Relaxed structures: Pm-3m SmRh(110) on Pm-3m TmMg(100)

5 cells of SmRh(110) on 6 of TmMg(100), with [1-1-2] along [012]; the film is strained by +2.2% and −3.6% in the plane and +0.6% along its normal. The learned potential PET-MAD placed the film on the substrate, for up to three pairs of terminations. DFT then relaxed up to 6 Å on each side of the interface, with the rest of the substrate held and the rest of the film rigid, and the same atoms of each slab alone.

The interface (24 Mg, 25 Rh, 25 Sm and 24 Tm atoms), relaxed in r2SCAN+rVV10:
98
Lattice="3.7361 7.4722 0 -7.4722 7.4722 0 0 0 40.32" pbc="T T F"
Mg -1.868 1.868 7.29
Mg -5.604 5.604 7.29
Mg -1.868 5.604 7.29
Mg 1.868 5.605 7.29
Mg -5.604 9.341 7.29
Mg -1.868 9.341 7.29
Tm -0.002 3.736 9.285
Tm -3.738 7.473 9.285
Tm -0.002 7.473 9.285
Tm 3.734 7.473 9.285
Tm -3.738 11.209 9.285
Tm -0.002 11.209 9.285
Mg -1.867 1.868 11.233
Mg -5.603 5.604 11.233
Mg -1.867 5.604 11.233
Mg 1.87 5.604 11.233
Mg -5.603 9.34 11.233
Mg -1.867 9.34 11.233
Tm 0 0 13.144
Tm -3.736 3.736 13.144
Tm 0 3.736 13.144
Tm -3.736 7.472 13.144
Tm 0 7.472 13.144
Tm -3.736 11.208 13.144
Mg -1.868 1.868 15.012
Mg -5.604 5.604 15.012
Mg -1.868 5.604 15.012
Mg 1.868 5.604 15.012
Mg -5.604 9.34 15.012
Mg -1.868 9.34 15.012
Tm -0.014 3.801 16.893
Tm -3.76 7.524 16.866
Tm 0.002 7.473 16.923
Tm 0.016 11.14 16.906
Tm -3.741 11.206 16.885
Tm -3.732 14.881 16.866
Mg -5.466 5.604 18.744
Mg -1.675 1.831 18.838
Mg -2.048 5.657 18.827
Mg 1.884 5.652 18.817
Mg -5.77 9.323 18.763
Mg -1.914 9.27 18.811
Tm -3.759 11.187 20.365
Tm 0.021 7.496 20.506
Tm -0.026 4.031 20.831
Tm -0.034 10.939 20.79
Tm -3.901 7.743 20.876
Tm -3.576 14.62 20.861
Rh 1.931 5.547 21.778
Rh -1.964 9.381 21.754
Rh -5.648 7.414 23.221
Sm -1.004 1.559 23.277
Sm -2.893 5.783 23.317
Sm -5.272 10.276 23.291
Sm -2.333 12.024 23.302
Rh -0.358 4.297 23.484
Rh 0.215 10.498 23.455
Sm -0.076 7.377 23.557
Rh 0.67 2.148 25.733
Rh -4.542 5.178 25.741
Sm -4.169 8.113 25.726
Rh -3.801 11.137 25.75
Sm -3.445 14.174 25.719
Sm 1.129 5.11 25.785
Rh -1.572 6.618 25.784
Rh 1.429 8.174 25.771
Sm -1.258 9.688 25.774
Sm -1.935 3.657 25.857
Sm -0.816 1.422 28.225
Rh -0.442 4.411 28.225
Sm -3.057 5.905 28.225
Rh 2.547 5.905 28.225
Rh -5.673 7.4 28.225
Sm -0.069 7.4 28.225
Rh -2.684 8.894 28.225
Sm -5.299 10.389 28.225
Rh 0.305 10.389 28.225
Sm -2.31 11.883 28.225
Sm -1.932 3.664 30.591
Sm 1.056 5.159 30.591
Sm -4.174 8.147 30.591
Sm -1.185 9.642 30.591
Sm -3.427 14.125 30.591
Rh 0.68 2.168 30.67
Rh -4.551 5.157 30.67
Rh -1.562 6.651 30.67
Rh 1.427 8.146 30.67
Rh -3.804 11.135 30.67
Rh -0.435 4.409 32.791
Rh 2.553 5.904 32.791
Rh -5.666 7.398 32.791
Rh -2.677 8.893 32.791
Rh 0.312 10.387 32.791
Sm -0.814 1.422 32.988
Sm -3.055 5.906 32.988
Sm -0.066 7.4 32.988
Sm -5.297 10.389 32.988
Sm -2.308 11.883 32.988

The strained slab of Pm-3m SmRh(110) alone (25 Rh and 25 Sm atoms), relaxed in r2SCAN+rVV10:
50
Lattice="3.7361 7.4722 0 -7.4722 7.4722 0 0 0 23.04" pbc="T T F"
Sm -0.796 1.403 6.54
Sm -3.038 5.887 6.54
Sm -0.049 7.381 6.54
Sm -5.28 10.37 6.54
Sm -2.291 11.865 6.54
Rh -0.423 4.392 6.812
Rh 2.566 5.887 6.812
Rh -5.653 7.381 6.812
Rh -2.664 8.876 6.812
Rh 0.324 10.37 6.812
Rh 0.698 2.15 8.943
Rh -4.533 5.139 8.943
Rh -1.544 6.634 8.943
Rh 1.445 8.128 8.943
Rh -3.786 11.117 8.943
Sm -1.918 3.645 9.06
Sm 1.071 5.139 9.06
Sm -4.159 8.128 9.06
Sm -1.171 9.623 9.06
Sm -3.412 14.106 9.06
Sm -0.797 1.403 11.52
Rh -0.424 4.392 11.52
Sm -3.039 5.886 11.52
Rh 2.565 5.887 11.52
Rh -5.654 7.381 11.52
Sm -0.05 7.381 11.52
Rh -2.665 8.875 11.52
Sm -5.281 10.37 11.52
Rh 0.324 10.37 11.52
Sm -2.292 11.864 11.52
Sm -1.914 3.645 13.886
Sm 1.075 5.14 13.886
Sm -4.156 8.129 13.886
Sm -1.167 9.623 13.886
Sm -3.408 14.106 13.886
Rh 0.698 2.149 13.965
Rh -4.532 5.138 13.965
Rh -1.543 6.633 13.965
Rh 1.445 8.127 13.965
Rh -3.785 11.116 13.965
Rh -0.417 4.391 16.086
Rh 2.572 5.885 16.086
Rh -5.647 7.38 16.086
Rh -2.659 8.874 16.086
Rh 0.33 10.368 16.086
Sm -0.795 1.403 16.283
Sm -3.037 5.887 16.283
Sm -0.048 7.381 16.283
Sm -5.278 10.37 16.283
Sm -2.289 11.864 16.283

The interface (24 Mg, 25 Rh, 25 Sm and 24 Tm atoms), relaxed in r2SCAN+rVV10:
98
Lattice="3.7361 7.4722 0 -7.4722 7.4722 0 0 0 38.4" pbc="T T F"
Tm -0.003 0.002 6.573
Tm -3.739 3.739 6.573
Tm -0.003 3.739 6.573
Tm -3.739 7.475 6.573
Tm -0.003 7.475 6.573
Tm -3.739 11.211 6.573
Mg -1.869 1.872 8.454
Mg -5.605 5.608 8.454
Mg -1.869 5.608 8.454
Mg 1.867 5.608 8.454
Mg -5.605 9.344 8.454
Mg -1.869 9.344 8.454
Tm -0.006 3.738 10.387
Tm -3.742 7.474 10.387
Tm -0.006 7.474 10.387
Tm 3.73 7.474 10.387
Tm -3.742 11.21 10.387
Tm -0.006 11.21 10.387
Mg -1.868 1.868 12.329
Mg -5.604 5.604 12.329
Mg -1.868 5.604 12.329
Mg 1.868 5.604 12.329
Mg -5.604 9.34 12.329
Mg -1.868 9.34 12.329
Tm 0 0 14.197
Tm -3.736 3.736 14.197
Tm 0 3.736 14.197
Tm -3.736 7.472 14.197
Tm 0 7.472 14.197
Tm -3.736 11.208 14.197
Mg -5.603 5.604 15.965
Mg -1.828 5.648 16.027
Mg 1.829 5.561 16.027
Mg -1.868 1.867 16.136
Mg -1.717 9.284 16.083
Mg -5.753 9.396 16.082
Tm -3.878 7.538 17.703
Tm -3.593 11.142 17.702
Tm -3.642 3.886 17.953
Tm 3.647 7.322 17.951
Tm -0.03 3.857 18.093
Tm 0.033 7.349 18.095
Mg -1.806 9.323 19.647
Mg -5.663 9.359 19.649
Mg -1.866 1.866 20.012
Mg -5.602 5.602 20.054
Mg -2.515 6.462 20.208
Mg -4.953 12.218 20.208
Rh 1.279 3.266 22.149
Rh -1.27 7.942 22.146
Sm -1.216 4.546 22.175
Sm 1.226 6.657 22.18
Sm -6.825 7.783 22.23
Sm -3.732 9.339 22.227
Sm -0.638 10.894 22.23
Rh -4.15 6.335 22.317
Rh -3.316 12.343 22.318
Rh -1.863 1.866 22.59
Rh 0.005 5.601 24.648
Sm -2.584 7.03 24.628
Rh -5.207 8.578 24.645
Rh -2.255 10.099 24.644
Sm -4.876 11.646 24.631
Rh -2.926 4.1 24.667
Sm -5.599 5.602 24.721
Rh 2.937 7.104 24.667
Sm -0.3 2.574 24.798
Sm 0.311 8.631 24.799
Rh -1.862 1.866 27.166
Rh 1.127 3.361 27.166
Sm -1.489 4.855 27.166
Rh -4.104 6.35 27.166
Sm 1.5 6.35 27.166
Sm -6.719 7.844 27.166
Rh -1.115 7.844 27.166
Sm -3.73 9.339 27.166
Sm -0.741 10.833 27.166
Rh -3.357 12.327 27.166
Sm -0.364 2.614 29.532
Sm -5.594 5.603 29.532
Sm -2.605 7.097 29.532
Sm 0.384 8.592 29.532
Sm -4.847 11.581 29.532
Rh -2.982 4.107 29.61
Rh 0.007 5.601 29.61
Rh 2.996 7.096 29.61
Rh -5.224 8.59 29.61
Rh -2.235 10.085 29.61
Rh -1.856 1.865 31.732
Rh 1.133 3.359 31.732
Rh -4.097 6.348 31.732
Rh -1.108 7.843 31.732
Rh -3.35 12.326 31.732
Sm -1.487 4.856 31.929
Sm 1.502 6.35 31.929
Sm -6.717 7.844 31.929
Sm -3.728 9.339 31.929
Sm -0.739 10.833 31.929
